Relaxed structures: Fm-3m Li2S(110) on Ia-3 La2O3(110)

4 cells of Li2S(110) on 1 of La2O3(110), with [1-11] along [1-1-1]; the film is strained by +0.1% and +0.1% in the plane and +0.1% along its normal. The learned potential PET-MAD placed the film on the substrate, for up to three pairs of terminations. DFT then relaxed up to 6 Å on each side of the interface, with the rest of the substrate held and the rest of the film rigid, and the same atoms of each slab alone.

The interface (40 La, 72 Li, 60 O and 36 S atoms), relaxed in r2SCAN+rVV10:
208
Lattice="9.8162 0 0 -3.2721 9.2548 0 0 0 50.4" pbc="T T F"
La 4.711 0.272 7.12
O 4.1 2.507 7.131
O 0.89 4.561 7.063
O 7.115 6.402 7.263
La 4.948 6.988 7.324
O 2.652 7.501 7.343
La 1.665 2.4 7.351
La -1.365 4.477 7.51
O -0.659 2.122 7.601
O 2.568 0.045 7.675
La 1.816 5.771 8.84
O 4.325 5.663 9.047
O 5.628 8.332 9.007
O 5.627 0.937 9.093
La -1.796 7.83 9.13
La 4.753 3.272 9.227
O 7.13 3.611 9.322
O -0.551 5.779 9.323
La 8.031 1.32 9.438
O 2.262 3.368 9.371
O -0.788 9.168 10.921
O 2.236 6.903 10.986
La 4.723 7.082 11.019
O -0.532 2.456 11.144
La 4.898 0.006 11.224
La -1.616 4.638 11.224
O 7.094 6.813 11.274
La 1.826 2.185 11.435
O 4.312 2.358 11.434
O 7.343 0.053 11.517
O 7.095 3.458 13.046
La -1.45 7.966 12.976
O -0.551 5.642 13.136
O 4.314 5.945 13.061
La 8.367 1.421 13.204
La 1.822 6.048 13.204
O 2.231 3.675 13.272
O 0.895 8.362 13.347
O 0.895 0.901 13.361
La 4.722 3.602 13.432
O 4.167 9.246 14.907
La 7.994 4.759 14.979
O -2.488 7.166 14.997
O 4.056 2.019 15.118
La 1.636 2.314 15.208
La 4.908 6.941 15.208
O -0.784 2.609 15.297
O 2.488 6.716 15.418
La 1.822 9.123 15.436
O 5.649 4.636 15.508
La 8.367 1.025 16.983
O 1.041 0.953 17.143
O 2.377 3.726 17.054
O -0.895 5.52 17.069
La 4.722 3.207 17.211
La -1.823 7.834 17.211
O 0.551 8.241 17.279
O 5.993 1.169 17.369
La 1.45 5.916 17.44
O 5.503 7.937 17.354
O 5.76 4.558 18.915
O 8.775 2.271 19.004
La 1.45 2.446 18.987
O 2.721 7.071 19.126
La 4.908 0 19.215
La -1.636 4.627 19.215
O 3.823 2.184 19.305
La 5.095 6.809 19.443
O -2.231 6.984 19.426
O 0.784 4.697 19.515
La 5.077 3.328 21.017
O 1.056 1.338 21.093
O 0.538 8.101 21.063
O 5.983 1.007 21.195
La 8.367 1.413 21.195
La 1.808 6.055 21.215
O 5.506 8.318 21.245
O 4.144 5.532 21.349
O 7.445 3.734 21.352
La -1.83 8.252 21.417
O 4.034 2.516 23.033
O 0.897 4.6 22.963
La 4.686 0.133 23.055
O 7.315 6.661 23.125
La 4.845 6.948 23.194
La 1.637 2.296 23.318
O 2.439 7.255 23.285
O 9.027 1.978 23.434
La -1.468 4.487 23.405
O -0.945 9.214 23.548
O 4.197 5.492 24.837
O 7.095 3.473 24.981
La 1.815 5.604 24.978
La -1.917 7.819 25.132
O 5.574 0.913 25.216
O 5.593 8.242 25.21
La 7.85 1.202 25.292
La 4.724 3.264 25.275
O 2.284 3.335 25.41
O -0.643 5.918 25.583
Li 4.755 6.756 26.261
Li 8.001 4.533 26.424
Li 4.937 0.073 26.851
Li 1.739 2.584 27.052
S 2.502 0.076 27.384
Li -0.037 6.738 27.398
S 2.427 7.084 27.441
S -0.691 2.423 27.542
S 5.793 4.829 27.618
Li 0.226 0.302 27.887
Li 3.588 5.202 28.096
Li 7.017 3.022 28.325
Li 3.354 1.262 29.349
Li 3.383 8.233 29.337
S 5.827 1.32 29.393
S 2.516 3.619 29.42
Li 0.082 3.652 29.452
S -0.759 5.909 29.524
Li 1.595 5.991 29.526
Li 6.633 5.984 29.46
Li -1.488 8.177 29.507
S 5.84 8.256 29.533
Li 8.267 1.195 29.612
Li 4.908 3.566 29.588
Li 5.011 0.156 31.433
Li 0.121 0.141 31.501
S 2.566 0.164 31.46
S -0.736 2.467 31.485
Li 1.732 2.462 31.452
Li 6.624 2.461 31.503
Li -1.563 4.78 31.488
Li 3.333 4.792 31.488
S 5.794 4.765 31.496
Li 0.079 7.092 31.502
S 2.544 7.1 31.458
Li 4.992 7.102 31.476
Li 3.356 1.305 33.489
S 5.81 1.305 33.489
Li 8.264 1.305 33.489
Li 0.084 3.618 33.489
S 2.538 3.618 33.489
Li 4.992 3.618 33.489
S -0.734 5.932 33.489
Li 1.72 5.932 33.489
Li 6.628 5.932 33.489
Li -1.552 8.246 33.489
Li 3.356 8.246 33.489
S 5.81 8.246 33.489
Li 0.084 0.148 35.491
S 2.538 0.148 35.491
Li 4.992 0.148 35.491
S -0.734 2.462 35.491
Li 1.72 2.462 35.491
Li 6.628 2.462 35.491
Li -1.552 4.775 35.491
Li 3.356 4.775 35.491
S 5.81 4.775 35.491
Li 0.084 7.089 35.491
S 2.538 7.089 35.491
Li 4.992 7.089 35.491
Li 3.356 1.305 37.493
S 5.81 1.305 37.493
Li 8.264 1.305 37.493
Li 0.084 3.618 37.493
S 2.538 3.618 37.493
Li 4.992 3.618 37.493
S -0.734 5.932 37.493
Li 1.72 5.932 37.493
Li 6.628 5.932 37.493
Li -1.552 8.246 37.493
Li 3.356 8.246 37.493
S 5.81 8.246 37.493
Li 0.087 0.149 39.484
S 2.537 0.148 39.467
Li 4.989 0.146 39.484
S -0.735 2.461 39.467
Li 1.717 2.46 39.484
Li 6.631 2.463 39.484
Li -1.555 4.774 39.484
Li 3.359 4.777 39.484
S 5.809 4.775 39.467
Li 0.087 7.09 39.484
S 2.537 7.089 39.467
Li 4.989 7.087 39.484
Li 3.343 1.29 41.472
S 5.808 1.304 41.514
Li 8.271 1.316 41.47
Li 0.071 3.603 41.472
S 2.536 3.618 41.514
Li 4.999 3.63 41.47
S -0.736 5.931 41.514
Li 1.727 5.943 41.47
Li 6.615 5.917 41.472
Li 3.343 8.231 41.472
S 5.808 8.245 41.514
Li -1.545 8.257 41.47
Li 4.899 0.021 43.371
S 2.535 0.146 43.442
Li 0.167 0.268 43.376
Li 1.627 2.335 43.371
S -0.737 2.459 43.442
Li 6.711 2.582 43.376
Li 8.171 4.648 43.371
S 5.807 4.773 43.442
Li 3.439 4.896 43.376
Li 4.899 6.962 43.371
S 2.535 7.087 43.442
Li 0.167 7.21 43.376

The strained slab of Fm-3m Li2S(110) alone (72 Li and 36 S atoms), relaxed in r2SCAN+rVV10:
108
Lattice="9.8162 0 0 -3.2721 9.2548 0 0 0 30.24" pbc="T T F"
Li 4.885 0.001 7.24
S 2.521 0.126 7.171
Li 0.152 0.247 7.238
Li 1.613 2.315 7.244
S -0.749 2.438 7.171
Li 6.697 2.56 7.238
Li 8.158 4.63 7.241
S 5.794 4.753 7.171
Li 3.425 4.876 7.238
Li 4.885 6.942 7.241
S 2.522 7.066 7.17
Li 0.154 7.19 7.242
Li 3.335 1.272 9.137
S 5.794 1.283 9.097
Li 8.256 1.293 9.138
Li 0.061 3.587 9.137
S 2.522 3.597 9.097
Li 4.986 3.609 9.138
S -0.75 5.912 9.098
Li 1.715 5.921 9.139
Li 6.604 5.898 9.139
Li -1.56 8.236 9.139
Li 3.333 8.212 9.138
S 5.794 8.225 9.097
Li 0.07 0.128 11.125
S 2.523 0.127 11.144
Li 4.975 0.123 11.128
S -0.749 2.44 11.143
Li 1.702 2.436 11.127
Li 6.614 2.44 11.124
Li -1.569 4.751 11.128
Li 3.343 4.755 11.126
S 5.796 4.754 11.143
Li 0.071 7.069 11.125
S 2.523 7.068 11.143
Li 4.976 7.066 11.126
Li 3.342 1.284 13.116
S 5.796 1.284 13.116
Li 8.25 1.284 13.116
Li 0.07 3.597 13.116
S 2.524 3.597 13.116
Li 4.978 3.597 13.116
S -0.748 5.911 13.116
Li 1.706 5.911 13.116
Li 6.614 5.911 13.116
Li -1.566 8.225 13.116
Li 3.342 8.225 13.116
S 5.796 8.225 13.116
Li 0.07 0.127 15.118
S 2.524 0.127 15.118
Li 4.978 0.127 15.118
S -0.748 2.441 15.118
Li 1.706 2.441 15.118
Li 6.614 2.441 15.118
Li -1.566 4.754 15.118
Li 3.342 4.754 15.118
S 5.796 4.754 15.118
Li 0.07 7.068 15.118
S 2.524 7.068 15.118
Li 4.978 7.068 15.118
Li 3.342 1.284 17.121
S 5.796 1.284 17.121
Li 8.25 1.284 17.121
Li 0.07 3.597 17.121
S 2.524 3.597 17.121
Li 4.978 3.597 17.121
S -0.748 5.911 17.121
Li 1.706 5.911 17.121
Li 6.614 5.911 17.121
Li -1.566 8.225 17.121
Li 3.342 8.225 17.121
S 5.796 8.225 17.121
Li 0.073 0.128 19.112
S 2.523 0.127 19.094
Li 4.975 0.125 19.111
S -0.749 2.44 19.094
Li 1.703 2.439 19.111
Li 6.617 2.442 19.112
Li -1.569 4.753 19.111
Li 3.345 4.756 19.112
S 5.795 4.754 19.094
Li 0.073 7.069 19.112
S 2.523 7.068 19.094
Li 4.975 7.066 19.111
Li 3.329 1.269 21.099
S 5.794 1.283 21.142
Li 8.257 1.295 21.097
Li 0.057 3.582 21.099
S 2.522 3.597 21.142
Li 4.985 3.609 21.097
S -0.75 5.91 21.142
Li 1.713 5.922 21.097
Li 6.601 5.896 21.099
Li -1.559 8.236 21.097
Li 3.329 8.21 21.099
S 5.794 8.224 21.142
Li 4.885 0 22.998
Li 0.153 0.247 23.003
Li 1.613 2.314 22.998
Li 6.697 2.561 23.003
Li 8.157 4.627 22.998
Li 3.425 4.875 23.003
Li 4.885 6.941 22.998
Li 0.153 7.189 23.003
S 2.521 0.125 23.07
S -0.751 2.438 23.07
S 5.793 4.752 23.07
S 2.521 7.066 23.07

The interface (40 La, 72 Li, 60 O and 36 S atoms), relaxed in r2SCAN+rVV10:
208
Lattice="9.8162 0 0 -3.2721 9.2548 0 0 0 50.4" pbc="T T F"
O 5.573 0.933 7.333
La 1.867 5.608 7.282
O 5.866 8.563 7.379
La 4.71 3.201 7.522
O 4.21 5.542 7.465
La -1.835 7.83 7.49
O -0.43 5.976 7.573
La 7.859 1.274 7.685
O 2.182 3.456 7.686
O 6.941 3.511 7.78
O -0.828 9.176 8.998
La 4.751 7.072 9.081
O 2.235 6.875 9.163
O -0.577 2.401 9.308
La -1.573 4.601 9.303
O 7.155 6.83 9.404
La 1.604 9.248 9.354
La 1.767 2.192 9.616
O 4.268 2.349 9.635
O 7.274 0.117 9.65
O 7.106 3.474 11.226
O 4.337 5.976 11.216
La -1.453 7.955 11.194
O -0.543 5.659 11.337
La 8.341 1.429 11.392
La 1.822 6.041 11.393
O 0.886 0.883 11.543
O 2.224 3.686 11.465
O 0.866 8.359 11.528
La 4.739 3.617 11.601
La 7.994 4.759 13.145
O 4.167 9.246 13.073
O -2.488 7.166 13.163
O 4.056 2.019 13.284
La 1.636 2.314 13.373
La 4.908 6.941 13.373
O -0.784 2.609 13.463
O 2.488 6.716 13.584
La 1.822 9.123 13.602
O 5.649 4.636 13.674
La 8.367 1.025 15.149
O 2.377 3.726 15.22
O -0.895 5.52 15.234
O 1.041 0.953 15.309
La 4.722 3.207 15.377
La -1.823 7.834 15.377
O 0.551 8.241 15.445
O 5.993 1.169 15.534
O 5.503 7.937 15.52
La 1.45 5.916 15.605
O 5.76 4.558 17.081
O 8.775 2.271 17.17
La 1.45 2.446 17.152
O 2.721 7.071 17.291
La 4.908 0 17.381
La -1.636 4.627 17.381
O 3.823 2.184 17.47
La 5.095 6.809 17.609
O -2.231 6.984 17.591
O 0.784 4.697 17.681
O 1.041 1.318 19.242
La 5.095 3.339 19.156
O 0.551 8.085 19.227
O 5.993 1.014 19.317
La 8.367 1.421 19.384
La 1.822 6.048 19.384
O 7.439 3.735 19.527
O 4.167 5.529 19.542
O 5.503 8.302 19.452
La -1.823 8.23 19.613
O 0.86 4.611 21.078
La 4.745 0.144 21.153
O 4.055 2.538 21.177
O 7.333 6.658 21.304
La 1.63 2.321 21.379
La 4.904 6.956 21.391
O 2.476 7.24 21.461
O 9.035 2.041 21.631
La -1.468 4.474 21.625
O -0.896 9.241 21.714
O 5.687 0.905 23.22
La 1.805 5.647 23.164
O 4.272 5.571 23.233
O 5.718 8.271 23.345
La 4.751 3.234 23.413
La -1.769 7.897 23.38
O 2.19 3.273 23.529
O 7.158 3.583 23.502
O -0.628 5.824 23.571
La 8.049 1.272 23.784
O 2.254 6.987 24.991
La 4.653 7.024 25.137
O -0.841 9.253 25.07
La 4.919 0.02 25.262
O 4.168 2.221 25.395
O -0.437 2.597 25.371
La -1.606 4.603 25.368
O 3.918 9.18 25.499
La 1.871 2.207 25.558
O 6.401 5.787 26.033
Li 1.996 6.51 26.724
Li -1.11 8.709 26.877
Li 8.957 2.081 27.183
Li 4.384 2.536 27.222
Li 7.439 0.166 27.308
S 3.129 4.554 27.32
S -0.254 6.596 27.342
S 6.655 2.469 27.399
Li 5.67 4.686 27.357
Li 7.105 6.797 27.437
S 6.498 9.086 27.379
Li 0.958 4.805 28.042
S 3.256 1.03 29.006
S 3.153 8.03 29.137
Li 5.705 1.119 29.231
Li 0.719 7.954 29.165
Li 0.797 0.963 29.257
S -0.039 3.289 29.34
Li 2.477 3.259 29.327
Li 3.938 5.732 29.281
Li 5.613 8.018 29.33
Li 7.31 3.412 29.395
Li -1.045 5.674 29.419
S 6.387 5.7 29.448
Li -0.873 9.142 31.243
Li 4.037 2.176 31.269
S 6.459 2.191 31.324
Li 8.929 2.168 31.319
Li 0.752 4.505 31.315
S 3.178 4.506 31.297
Li 5.609 4.508 31.341
S -0.073 6.842 31.288
Li 2.366 6.866 31.252
Li 3.989 9.145 31.261
S 6.477 9.153 31.32
Li 7.258 6.865 31.352
Li 0.737 1.044 33.306
S 3.191 1.044 33.306
Li 5.645 1.044 33.306
S -0.081 3.358 33.306
Li 2.373 3.358 33.306
Li 7.281 3.358 33.306
Li -0.899 5.672 33.306
Li 4.009 5.672 33.306
S 6.463 5.672 33.306
Li 0.737 7.985 33.306
S 3.191 7.985 33.306
Li 5.645 7.985 33.306
Li 4.009 2.201 35.308
S 6.463 2.201 35.308
Li 8.917 2.201 35.308
Li 0.737 4.515 35.308
S 3.191 4.515 35.308
Li 5.645 4.515 35.308
S -0.081 6.828 35.308
Li 2.373 6.828 35.308
Li 7.281 6.828 35.308
Li -0.899 9.142 35.308
Li 4.009 9.142 35.308
S 6.463 9.142 35.308
Li 0.737 1.044 37.31
S 3.191 1.044 37.31
Li 5.645 1.044 37.31
S -0.081 3.358 37.31
Li 2.373 3.358 37.31
Li 7.281 3.358 37.31
Li -0.899 5.672 37.31
Li 4.009 5.672 37.31
S 6.463 5.672 37.31
Li 0.737 7.985 37.31
S 3.191 7.985 37.31
Li 5.645 7.985 37.31
Li 4.011 2.202 39.301
S 6.462 2.201 39.283
Li 8.914 2.199 39.3
Li 0.739 4.516 39.301
S 3.19 4.514 39.283
Li 5.642 4.513 39.3
S -0.082 6.828 39.283
Li 2.37 6.827 39.3
Li 7.283 6.83 39.301
Li -0.902 9.14 39.3
Li 4.011 9.143 39.301
S 6.462 9.142 39.283
Li 0.724 1.029 41.289
S 3.189 1.044 41.331
Li 5.652 1.055 41.287
Li 7.268 3.343 41.289
S -0.083 3.357 41.331
Li 2.38 3.369 41.287
Li -0.892 5.683 41.287
Li 3.996 5.657 41.289
S 6.461 5.671 41.331
Li 0.724 7.97 41.289
S 3.189 7.985 41.331
Li 5.652 7.996 41.287
Li 7.364 0.008 43.193
Li 8.824 2.074 43.187
Li 4.092 2.322 43.193
Li 5.551 4.388 43.187
Li 0.82 4.635 43.193
Li 2.279 6.702 43.187
Li -2.453 6.949 43.193
Li -0.993 9.015 43.187
S 6.46 2.199 43.259
S 3.188 4.513 43.259
S -0.084 6.826 43.259
S 6.46 9.14 43.259
